Relaxed structures: Fd-3m ScNi2(111) on I-42d AgAlSe2(110)

7 cells of ScNi2(111) on 3 of AgAlSe2(110), with [1-21] along [1-10]; the film is strained by +0.9% and −3.6% in the plane and +1.1% along its normal. The learned potential PET-MAD placed the film on the substrate, for up to three pairs of terminations. DFT then relaxed up to 6 Å on each side of the interface, with the rest of the substrate held and the rest of the film rigid, and the same atoms of each slab alone.

The interface (27 Ag, 27 Al, 84 Ni, 42 Sc and 54 Se atoms), relaxed in r2SCAN+rVV10:
234
Lattice="5.186 6.6733 0 -15.4736 6.6733 0 0 0 43.2" pbc="T T F"
Se 0.319 2.667 6.793
Se -8.268 9.34 6.793
Se -1.382 9.34 6.793
Se -11.172 5.794 7.465
Se -4.285 5.794 7.465
Se 2.602 5.794 7.465
Ag -0.283 0.434 7.903
Al -4.797 3.531 7.942
Al 2.09 3.531 7.942
Ag -8.87 7.108 7.903
Ag -1.983 7.108 7.903
Al -6.497 10.205 7.942
Ag -7.41 3.204 9.204
Ag -0.524 3.204 9.204
Ag -9.111 9.877 9.204
Se -3.205 2.456 9.331
Se -11.792 9.13 9.331
Se -4.906 9.13 9.331
Al -12.052 6.742 9.45
Al -5.165 6.742 9.45
Al 1.721 6.742 9.45
Se -7.397 5.883 9.675
Se -0.511 5.883 9.675
Se -9.098 12.556 9.675
Se -10.882 5.981 11.42
Se -3.995 5.981 11.42
Se 2.892 5.981 11.42
Ag -4.302 3.347 11.578
Ag 2.584 3.347 11.578
Al -8.601 6.665 11.58
Al -1.714 6.665 11.58
Al 5.172 6.665 11.58
Ag -6.003 10.02 11.578
Se 0.114 2.384 11.695
Se -8.473 9.058 11.695
Se -1.586 9.058 11.695
Se -7.608 5.718 13.528
Se -0.722 5.717 13.528
Se -9.309 12.391 13.528
Al -7.737 3.337 13.682
Al -0.85 3.337 13.682
Ag -12.03 6.673 13.682
Ag -5.144 6.673 13.682
Ag 1.743 6.673 13.682
Al -9.437 10.01 13.682
Se -3.126 2.624 13.836
Se -11.713 9.297 13.836
Se -4.826 9.297 13.836
Se 0.318 2.624 15.641
Se -8.269 9.297 15.641
Se -1.383 9.297 15.641
Ag 0 0 15.795
Al -4.293 3.337 15.795
Al 2.593 3.337 15.795
Ag -8.587 6.673 15.795
Ag -1.7 6.673 15.795
Al -5.994 10.01 15.795
Se -11.052 5.718 15.949
Se -4.165 5.718 15.949
Se 2.722 5.717 15.949
Se -3.315 2.381 17.754
Se -11.902 9.054 17.754
Se -5.015 9.054 17.754
Ag -7.737 3.337 17.908
Ag -0.85 3.337 17.908
Al -12.03 6.673 17.908
Al -5.144 6.673 17.908
Al 1.743 6.673 17.908
Ag -9.437 10.01 17.908
Se -7.419 5.961 18.062
Se -0.533 5.961 18.062
Se -9.12 12.634 18.062
Se 2.916 5.945 19.834
Se -4.024 5.913 19.88
Se -10.839 6.01 19.895
Ag -4.273 3.236 20.037
Al -1.751 6.601 19.999
Al -8.572 6.778 19.978
Se -1.556 8.98 20.009
Ag -5.95 10.053 20.029
Ag 2.568 3.32 20.065
Al -10.255 13.297 20.108
Se -8.416 9.137 20.206
Se 0.09 2.354 20.322
Ag 1.396 7.344 21.501
Al -7.814 3.397 21.79
Se -7.465 5.774 21.816
Se -0.773 5.724 21.952
Se -9.245 12.374 22.107
Ag -11.983 6.731 22.159
Ag -4.918 6.823 22.198
Al -9.404 9.96 22.241
Al -0.95 3.336 22.261
Se -11.698 9.374 22.346
Se -3.293 3.059 22.486
Se -4.867 9.523 22.468
Se 2.7 6.054 23.503
Se -1.375 9.363 23.647
Se -8.178 9.054 24.22
Ag -8.355 6.244 24.297
Ag -0.091 6.778 24.303
Al -12.269 10.583 24.424
Se -0.146 3.032 24.566
Al -3.452 10.346 24.617
Se -4.233 6.001 24.718
Ag -10.32 12.817 24.701
Al -3.999 2.542 24.785
Sc -5.629 8.23 24.846
Se -11.914 6.742 24.862
Sc -2.101 4.561 26.023
Sc 2.321 6.452 26.036
Sc -13.884 8.236 26.042
Sc -9.507 10.336 26.195
Sc -10.235 5.327 26.316
Sc -1.401 8.98 26.29
Ni -1.228 1.916 26.438
Ni -4.752 4.436 26.463
Ni -8.398 7.78 26.466
Ni -13.076 5.679 26.597
Ni -4.166 9.545 26.618
Ni -0.377 6.684 26.748
Ni -12.154 10.481 26.66
Sc -7.194 5.412 26.96
Sc 0.66 4.213 27.135
Sc -3.543 6.991 27.11
Sc -11.161 8.023 27.172
Sc -6.77 9.715 27.314
Sc -10.477 12.828 27.45
Sc -3.776 2.27 27.451
Ni 0.227 1.832 28.514
Ni -9.362 6.543 28.486
Ni -1.589 3.24 28.55
Ni -5.72 3.663 28.588
Ni -3.468 4.636 28.602
Ni 2.787 5.125 28.627
Ni -11.611 5.582 28.591
Ni -1.282 5.596 28.57
Ni -13.418 7.032 28.613
Ni -7.161 7.467 28.619
Ni 3.197 7.524 28.645
Ni -9.004 8.92 28.571
Ni -13.042 9.403 28.596
Ni -2.744 9.371 28.573
Ni -10.826 10.363 28.646
Ni -4.57 10.814 28.635
Ni -8.616 11.308 28.633
Ni -5.322 6.015 28.682
Ni 0.966 6.533 28.687
Ni -0.901 7.948 28.705
Ni -4.966 8.446 28.687
Sc -7.575 5.084 29.995
Sc 0.578 4.178 30.101
Sc -3.094 7.029 30.08
Sc -11.201 7.974 30.102
Sc -3.881 2.261 30.249
Sc -6.783 9.902 30.183
Sc -10.452 12.736 30.246
Ni -2.115 4.494 30.589
Ni -10.219 5.478 30.59
Ni 2.343 6.412 30.626
Ni -5.82 7.343 30.622
Ni -13.929 8.323 30.589
Ni -1.388 9.291 30.617
Ni -9.461 10.197 30.617
Sc -1.117 1.995 31.1
Sc -4.84 4.853 31.108
Sc -12.901 5.801 31.123
Sc -0.397 6.72 31.125
Sc -8.477 7.664 31.097
Sc -4.048 9.588 31.12
Sc -12.177 10.529 31.11
Ni -5.193 2.448 32.589
Ni 1.085 2.919 32.591
Ni -2.97 3.404 32.585
Ni -7.028 3.873 32.591
Ni -0.76 4.354 32.589
Ni -8.873 5.307 32.589
Ni 1.463 5.311 32.585
Ni -2.595 5.779 32.591
Ni -6.65 6.264 32.585
Ni 3.673 6.261 32.589
Ni -10.708 6.733 32.591
Ni -14.764 7.217 32.585
Ni -4.44 7.214 32.589
Ni 1.838 7.686 32.591
Ni -12.553 8.167 32.589
Ni -2.217 8.171 32.585
Ni -6.275 8.639 32.591
Ni -10.33 9.124 32.585
Ni -8.12 10.074 32.589
Ni -5.897 11.03 32.585
Ni -9.955 11.499 32.591
Sc -1.127 1.978 34.099
Sc -4.807 4.838 34.099
Sc -12.921 5.792 34.099
Sc -0.374 6.745 34.099
Sc -8.487 7.698 34.099
Sc -4.054 9.605 34.099
Sc -12.168 10.558 34.099
Ni -3.826 2.304 34.534
Ni 0.607 4.211 34.534
Ni -7.506 5.164 34.534
Ni -3.073 7.071 34.534
Ni -11.187 8.024 34.534
Ni -6.754 9.931 34.534
Ni -10.434 12.791 34.534
Sc -2.083 4.546 35.287
Sc -10.196 5.5 35.287
Sc 2.35 6.453 35.287
Sc -5.763 7.406 35.287
Sc -13.877 8.36 35.287
Sc -1.33 9.313 35.287
Sc -9.444 10.266 35.287
Ni -0.619 0.746 36.434
Ni -2.445 2.164 36.431
Ni -0.255 3.1 36.437
Ni -4.299 3.606 36.434
Ni -8.368 4.053 36.437
Ni 1.988 4.07 36.431
Ni -6.125 5.024 36.431
Ni 0.134 5.513 36.434
Ni -3.935 5.96 36.437
Ni -7.979 6.466 36.434
Ni -12.048 6.913 36.437
Ni -1.692 6.93 36.431
Ni -9.805 7.884 36.431
Ni 0.498 7.866 36.437
Ni -3.546 8.373 36.434
Ni -7.615 8.82 36.437
Ni -11.66 9.326 36.434
Ni -5.372 9.79 36.431
Ni -7.227 11.233 36.434
Ni -11.295 11.68 36.437
Ni -9.052 12.65 36.431

The strained slab of Fd-3m ScNi2(111) alone (84 Ni and 42 Sc atoms), relaxed in r2SCAN+rVV10:
126
Lattice="5.186 6.6733 0 -15.4736 6.6733 0 0 0 24" pbc="T T F"
Sc -2.167 4.445 6.781
Sc -10.28 5.396 6.782
Sc 2.267 6.348 6.783
Sc -5.848 7.304 6.782
Sc -13.962 8.258 6.781
Sc -1.413 9.208 6.782
Sc -9.527 10.161 6.781
Ni -1.159 1.942 7.359
Ni -4.839 4.801 7.359
Ni -12.953 5.754 7.359
Ni -0.408 6.708 7.359
Ni -8.52 7.661 7.359
Ni -4.087 9.568 7.359
Ni -12.2 10.521 7.359
Sc -3.858 2.267 7.961
Sc 0.573 4.173 7.962
Sc -7.539 5.125 7.961
Sc -3.107 7.034 7.962
Sc -11.221 7.986 7.961
Sc -6.787 9.894 7.962
Sc -10.465 12.752 7.962
Ni 0.206 1.791 9.328
Ni -1.644 3.229 9.326
Ni -5.706 3.689 9.329
Ni -3.475 4.652 9.328
Ni 2.789 5.135 9.326
Ni -11.588 5.605 9.328
Ni -1.273 5.596 9.329
Ni -5.324 6.089 9.326
Ni -9.386 6.548 9.329
Ni 0.959 6.558 9.327
Ni -13.437 7.042 9.326
Ni -7.155 7.511 9.328
Ni 3.161 7.502 9.328
Ni -0.891 7.995 9.326
Ni -4.953 8.455 9.329
Ni -9.004 8.948 9.326
Ni -13.066 9.409 9.329
Ni -2.722 9.418 9.328
Ni -10.835 10.371 9.328
Ni -4.571 10.855 9.326
Ni -8.633 11.315 9.33
Sc -3.859 2.268 10.865
Sc 0.574 4.175 10.866
Sc -7.539 5.128 10.864
Sc -3.106 7.034 10.865
Sc -11.219 7.988 10.865
Sc -6.786 9.894 10.866
Sc -10.466 12.755 10.865
Ni -2.12 4.505 11.336
Ni -10.234 5.458 11.336
Ni 2.313 6.412 11.335
Ni -5.801 7.365 11.336
Ni -13.914 8.318 11.336
Ni -1.367 9.272 11.336
Ni -9.481 10.225 11.336
Sc -1.132 1.978 11.827
Sc -4.813 4.838 11.827
Sc -12.925 5.791 11.827
Sc -0.379 6.745 11.827
Sc -8.492 7.698 11.827
Sc -4.059 9.604 11.827
Sc -12.173 10.558 11.827
Ni -5.195 2.452 13.312
Ni 1.083 2.924 13.315
Ni -2.973 3.409 13.309
Ni -7.03 3.878 13.315
Ni -0.762 4.359 13.312
Ni -8.876 5.312 13.312
Ni 1.461 5.315 13.309
Ni -2.597 5.784 13.315
Ni -6.653 6.269 13.309
Ni 3.671 6.266 13.312
Ni -10.71 6.738 13.315
Ni -14.766 7.222 13.309
Ni -4.443 7.219 13.312
Ni 1.836 7.691 13.315
Ni -12.556 8.172 13.312
Ni -2.22 8.175 13.309
Ni -6.277 8.644 13.315
Ni -10.333 9.129 13.309
Ni -8.123 10.079 13.312
Ni -5.9 11.035 13.309
Ni -9.958 11.504 13.315
Sc -1.13 1.983 14.823
Sc -4.81 4.843 14.823
Sc -12.923 5.796 14.823
Sc -0.377 6.75 14.823
Sc -8.49 7.703 14.823
Sc -4.057 9.61 14.823
Sc -12.17 10.563 14.823
Ni -3.829 2.309 15.258
Ni 0.604 4.216 15.258
Ni -7.509 5.169 15.258
Ni -3.076 7.076 15.258
Ni -11.189 8.029 15.258
Ni -6.756 9.936 15.258
Ni -10.436 12.796 15.258
Sc -2.086 4.551 16.011
Sc -10.199 5.504 16.011
Sc 2.348 6.458 16.011
Sc -5.766 7.411 16.011
Sc -13.879 8.364 16.011
Sc -1.333 9.318 16.011
Sc -9.446 10.271 16.011
Ni -0.622 0.751 17.157
Ni -2.447 2.169 17.155
Ni -0.257 3.104 17.161
Ni -4.302 3.611 17.157
Ni -8.37 4.058 17.161
Ni 1.986 4.075 17.155
Ni -6.127 5.029 17.155
Ni 0.131 5.518 17.157
Ni -3.937 5.964 17.161
Ni -7.982 6.471 17.157
Ni -12.051 6.918 17.161
Ni -1.694 6.935 17.155
Ni -9.807 7.888 17.155
Ni 0.496 7.871 17.161
Ni -3.549 8.378 17.157
Ni -7.617 8.824 17.161
Ni -11.662 9.331 17.157
Ni -5.374 9.795 17.155
Ni -7.229 11.238 17.157
Ni -11.298 11.684 17.161
Ni -9.055 12.655 17.155

The interface (27 Ag, 27 Al, 84 Ni, 42 Sc and 54 Se atoms), relaxed in r2SCAN+rVV10:
234
Lattice="5.186 6.6733 0 -15.4736 6.6733 0 0 0 43.2" pbc="T T F"
Se 0.319 2.667 6.668
Se -8.268 9.34 6.668
Se -1.382 9.34 6.668
Se -11.172 5.794 7.34
Se -4.285 5.794 7.34
Se 2.602 5.794 7.34
Ag -0.283 0.434 7.778
Al -4.797 3.531 7.817
Al 2.09 3.531 7.817
Ag -8.87 7.108 7.778
Ag -1.983 7.108 7.778
Al -6.497 10.205 7.817
Ag -7.41 3.204 9.079
Ag -0.524 3.204 9.079
Ag -9.111 9.877 9.079
Se -3.205 2.456 9.205
Se -11.792 9.13 9.205
Se -4.906 9.13 9.205
Al -12.052 6.742 9.325
Al -5.165 6.742 9.325
Al 1.721 6.742 9.325
Se -7.397 5.883 9.55
Se -0.511 5.883 9.55
Se -9.098 12.556 9.55
Se -10.882 5.981 11.295
Se -3.995 5.981 11.295
Se 2.892 5.981 11.295
Ag -4.302 3.347 11.453
Ag 2.584 3.347 11.453
Al -8.601 6.665 11.455
Al -1.714 6.665 11.455
Al 5.172 6.665 11.455
Ag -6.003 10.02 11.453
Se 0.114 2.384 11.569
Se -8.473 9.058 11.569
Se -1.586 9.058 11.569
Se -7.608 5.718 13.403
Se -0.722 5.717 13.403
Se -9.309 12.391 13.403
Al -7.737 3.337 13.557
Al -0.85 3.337 13.557
Ag -12.03 6.673 13.557
Ag -5.144 6.673 13.557
Ag 1.743 6.673 13.557
Al -9.437 10.01 13.557
Se -3.126 2.624 13.711
Se -11.713 9.297 13.711
Se -4.826 9.297 13.711
Se 0.318 2.624 15.516
Se -8.269 9.297 15.516
Se -1.383 9.297 15.516
Ag 0 0 15.67
Al -4.293 3.337 15.67
Al 2.593 3.337 15.67
Ag -8.587 6.673 15.67
Ag -1.7 6.673 15.67
Al -5.994 10.01 15.67
Se -11.052 5.718 15.824
Se -4.165 5.718 15.824
Se 2.722 5.717 15.824
Se -3.315 2.381 17.628
Se -11.902 9.054 17.628
Se -5.015 9.054 17.628
Ag -7.737 3.337 17.783
Ag -0.85 3.337 17.783
Al -12.03 6.673 17.783
Al -5.144 6.673 17.783
Al 1.743 6.673 17.783
Ag -9.437 10.01 17.783
Se -7.419 5.961 17.937
Se -0.533 5.961 17.937
Se -9.12 12.634 17.937
Se -3.933 5.918 19.697
Se 2.909 5.9 19.749
Se -10.821 5.974 19.715
Al -1.712 6.777 19.825
Al -0.017 0.008 19.884
Se 0.287 2.395 19.919
Al -8.562 6.761 19.874
Se -1.395 9.134 19.874
Se -8.253 9.131 19.99
Ag -4.032 3.25 20.093
Ag -5.667 9.976 20.132
Ag -12.616 9.871 20.155
Ag -12.352 7.246 21.462
Al -7.699 3.383 21.748
Al -0.718 3.483 21.776
Se -0.758 5.891 21.803
Ag -5.172 6.715 21.846
Se -7.627 5.786 21.873
Al -9.283 10.049 21.927
Se -9.393 12.479 21.89
Ag 1.822 6.738 22.01
Se -2.872 2.779 22.422
Se -4.598 9.221 22.433
Se -11.478 9.447 22.604
Se -11.426 5.45 23.409
Se -0.927 9.298 23.403
Se 0.836 3.283 23.52
Se -8.373 9.292 24.052
Ag -8.802 5.276 24.362
Se -4.248 6.215 24.379
Se 3.28 6.278 24.491
Ag -1.194 6.804 24.463
Sc -10.498 7.559 24.628
Ag -13.719 5.924 24.676
Sc 1.341 8.103 24.671
Al -5.752 10.23 24.849
Sc -2.393 4.276 24.908
Al 0.88 5.138 25.142
Al -5.412 4.199 25.173
Sc -6.834 7.264 25.153
Sc -10.831 10.666 25.192
Sc -2.92 9.173 25.258
Sc 0.12 1.634 25.409
Ni -7.473 5.026 26.539
Ni -3.857 2.548 26.709
Ni 2.815 5.133 26.694
Ni -1.094 5.553 26.729
Ni -9.2 6.578 26.696
Ni -3.05 6.969 26.675
Ni -4.958 8.437 26.705
Ni -8.978 8.968 26.739
Ni -4.449 10.788 26.72
Ni -2.039 0.882 26.755
Ni -0.885 7.978 26.819
Ni -11.146 8.069 26.844
Ni -12.947 9.441 26.778
Ni -10.416 12.766 26.789
Ni -1.535 3.141 26.872
Ni -5.314 6.059 26.857
Ni -13.443 7.106 26.892
Ni -6.788 9.807 26.904
Ni -8.639 11.323 26.942
Ni 0.656 3.973 27.07
Ni -5.819 3.647 27.256
Sc -11.482 5.617 27.764
Sc 1.013 6.574 27.956
Sc -3.419 4.688 28.093
Sc -7.143 7.445 28.194
Sc -10.809 10.364 28.225
Sc -2.733 9.363 28.293
Sc 0.248 1.729 28.394
Ni -8.848 5.232 28.716
Ni 3.7 6.215 28.735
Ni -4.41 7.22 28.73
Ni -0.816 4.319 28.814
Ni -12.539 8.123 28.779
Ni -8.138 9.973 28.794
Ni -5.124 2.242 28.852
Sc -1.702 6.805 29.246
Sc -9.863 7.736 29.237
Sc -5.479 9.766 29.233
Sc -2.544 2.039 29.255
Sc 1.964 4.041 29.289
Sc -6.157 4.946 29.328
Sc -8.982 12.502 29.268
Ni -0.275 3.005 30.749
Ni -8.382 3.966 30.741
Ni -10.23 5.385 30.704
Ni -3.932 5.871 30.713
Ni -8.009 6.349 30.726
Ni 2.32 6.356 30.722
Ni -12.049 6.817 30.732
Ni -5.783 7.308 30.728
Ni -3.582 8.259 30.745
Ni -11.676 9.211 30.746
Ni -11.299 11.594 30.736
Ni -0.635 0.609 30.751
Ni -4.326 3.481 30.755
Ni -2.118 4.433 30.772
Ni 0.113 5.392 30.759
Ni 0.481 7.749 30.814
Ni -13.88 8.259 30.779
Ni -7.632 8.718 30.756
Ni -1.354 9.193 30.758
Ni -9.47 10.156 30.768
Ni -7.25 11.102 30.76
Sc -2.48 2.051 32.246
Sc 1.953 3.958 32.246
Sc -6.16 4.911 32.246
Sc -1.727 6.818 32.246
Sc -9.84 7.771 32.246
Sc -5.407 9.678 32.246
Sc -9.087 12.538 32.246
Ni 0.212 1.718 32.723
Ni -3.468 4.578 32.723
Ni -11.582 5.531 32.723
Ni 0.965 6.484 32.723
Ni -7.148 7.438 32.723
Ni -2.715 9.345 32.723
Ni -10.829 10.298 32.723
Sc -5.209 2.337 33.246
Sc -0.776 4.244 33.246
Sc -8.889 5.197 33.246
Sc 3.657 6.15 33.246
Sc -4.456 7.104 33.246
Sc -12.569 8.057 33.246
Sc -8.136 9.964 33.246
Ni -1.151 1.86 34.684
Ni 1.067 2.817 34.682
Ni -2.993 3.294 34.688
Ni -7.046 3.771 34.682
Ni -4.831 4.72 34.684
Ni 1.44 5.201 34.688
Ni -12.944 5.673 34.684
Ni -2.613 5.677 34.682
Ni -6.673 6.154 34.688
Ni -10.726 6.63 34.682
Ni -0.398 6.626 34.684
Ni -14.786 7.107 34.688
Ni -8.511 7.58 34.684
Ni 1.82 7.584 34.682
Ni -2.24 8.061 34.688
Ni -6.293 8.537 34.682
Ni -10.353 9.014 34.688
Ni -4.078 9.486 34.684
Ni -12.191 10.44 34.684
Ni -5.92 10.921 34.688
Ni -9.973 11.397 34.682
Sc -5.214 2.326 36.223
Sc -0.78 4.233 36.223
Sc -8.894 5.186 36.223
Sc 3.653 6.139 36.223
Sc -4.46 7.093 36.223
Sc -12.574 8.046 36.223
Sc -8.141 9.953 36.223
Ni -2.511 2.005 36.58
Ni 1.922 3.912 36.58
Ni -6.191 4.865 36.58
Ni -1.758 6.772 36.58
Ni -9.871 7.725 36.58
Ni -5.438 9.632 36.58
Ni -9.118 12.492 36.58

The strained slab of Fd-3m ScNi2(111) alone (84 Ni and 42 Sc atoms), relaxed in r2SCAN+rVV10:
126
Lattice="5.186 6.6733 0 -15.4736 6.6733 0 0 0 25.6" pbc="T T F"
Sc 0.233 1.747 7.249
Sc -3.448 4.607 7.249
Sc -11.561 5.56 7.249
Sc 0.986 6.513 7.249
Sc -7.128 7.467 7.249
Sc -2.695 9.373 7.249
Sc -10.808 10.327 7.249
Ni -3.806 2.226 8.571
Ni -1.617 3.166 8.584
Ni -5.665 3.672 8.572
Ni 0.627 4.132 8.571
Ni -7.486 5.085 8.571
Ni 2.816 5.072 8.584
Ni -1.232 5.579 8.572
Ni -5.297 6.025 8.584
Ni -9.345 6.532 8.572
Ni -13.41 6.979 8.584
Ni -3.053 6.992 8.571
Ni 3.201 7.485 8.572
Ni -11.166 7.946 8.571
Ni -0.864 7.932 8.584
Ni -4.912 8.439 8.572
Ni -8.977 8.886 8.584
Ni -13.025 9.392 8.572
Ni -6.733 9.852 8.571
Ni -4.544 10.792 8.584
Ni -8.592 11.299 8.572
Ni -10.413 12.712 8.571
Sc 0.236 1.75 10.088
Sc -3.445 4.61 10.088
Sc -11.558 5.564 10.088
Sc 0.989 6.517 10.088
Sc -7.125 7.47 10.088
Sc -2.692 9.377 10.088
Sc -10.805 10.33 10.088
Ni -5.178 2.379 10.522
Ni -0.745 4.286 10.522
Ni -8.858 5.239 10.522
Ni 3.688 6.192 10.522
Ni -4.425 7.146 10.522
Ni -12.539 8.099 10.522
Ni -8.105 10.006 10.522
Sc -2.491 2.041 11.064
Sc 1.942 3.948 11.064
Sc -6.171 4.901 11.064
Sc -1.738 6.808 11.064
Sc -9.851 7.761 11.064
Sc -5.418 9.668 11.064
Sc -9.098 12.528 11.064
Ni -0.651 0.611 12.529
Ni -0.274 3 12.526
Ni -4.332 3.471 12.529
Ni -8.387 3.953 12.526
Ni -2.11 4.426 12.525
Ni -10.223 5.38 12.525
Ni 0.102 5.377 12.529
Ni -3.954 5.86 12.526
Ni -8.012 6.331 12.529
Ni 2.324 6.333 12.525
Ni -12.067 6.813 12.526
Ni -5.79 7.286 12.525
Ni 0.479 7.766 12.526
Ni -13.903 8.24 12.525
Ni -3.579 8.237 12.529
Ni -7.634 8.72 12.526
Ni -11.692 9.191 12.529
Ni -1.357 9.193 12.525
Ni -9.47 10.146 12.525
Ni -7.259 11.097 12.529
Ni -11.314 11.58 12.526
Sc -2.487 2.046 14.027
Sc 1.946 3.953 14.027
Sc -6.168 4.906 14.027
Sc -1.734 6.813 14.027
Sc -9.848 7.766 14.027
Sc -5.415 9.673 14.027
Sc -9.095 12.533 14.027
Ni 0.204 1.712 14.505
Ni -3.476 4.572 14.505
Ni -11.589 5.526 14.505
Ni 0.957 6.479 14.505
Ni -7.156 7.433 14.505
Ni -2.723 9.339 14.505
Ni -10.836 10.293 14.505
Sc -5.216 2.332 15.027
Sc -0.783 4.238 15.027
Sc -8.897 5.192 15.027
Sc 3.65 6.145 15.027
Sc -4.463 7.098 15.027
Sc -12.577 8.052 15.027
Sc -8.144 9.958 15.027
Ni -1.159 1.855 16.465
Ni 1.06 2.812 16.463
Ni -3.001 3.289 16.469
Ni -7.054 3.765 16.463
Ni -4.839 4.714 16.465
Ni 1.433 5.195 16.469
Ni -12.952 5.668 16.465
Ni -2.62 5.672 16.463
Ni -6.681 6.149 16.469
Ni -10.734 6.625 16.463
Ni -0.406 6.621 16.465
Ni -14.794 7.102 16.469
Ni -8.519 7.574 16.465
Ni 1.813 7.578 16.463
Ni -2.248 8.055 16.469
Ni -6.301 8.532 16.463
Ni -10.361 9.009 16.469
Ni -4.086 9.481 16.465
Ni -12.199 10.434 16.465
Ni -5.928 10.915 16.469
Ni -9.981 11.392 16.463
Sc -5.221 2.321 18.004
Sc -0.788 4.228 18.004
Sc -8.901 5.181 18.004
Sc 3.645 6.134 18.004
Sc -4.468 7.088 18.004
Sc -12.581 8.041 18.004
Sc -8.148 9.947 18.004
Ni -2.518 2 18.361
Ni 1.915 3.907 18.361
Ni -6.199 4.86 18.361
Ni -1.765 6.767 18.361
Ni -9.879 7.72 18.361
Ni -5.446 9.627 18.361
Ni -9.126 12.487 18.361
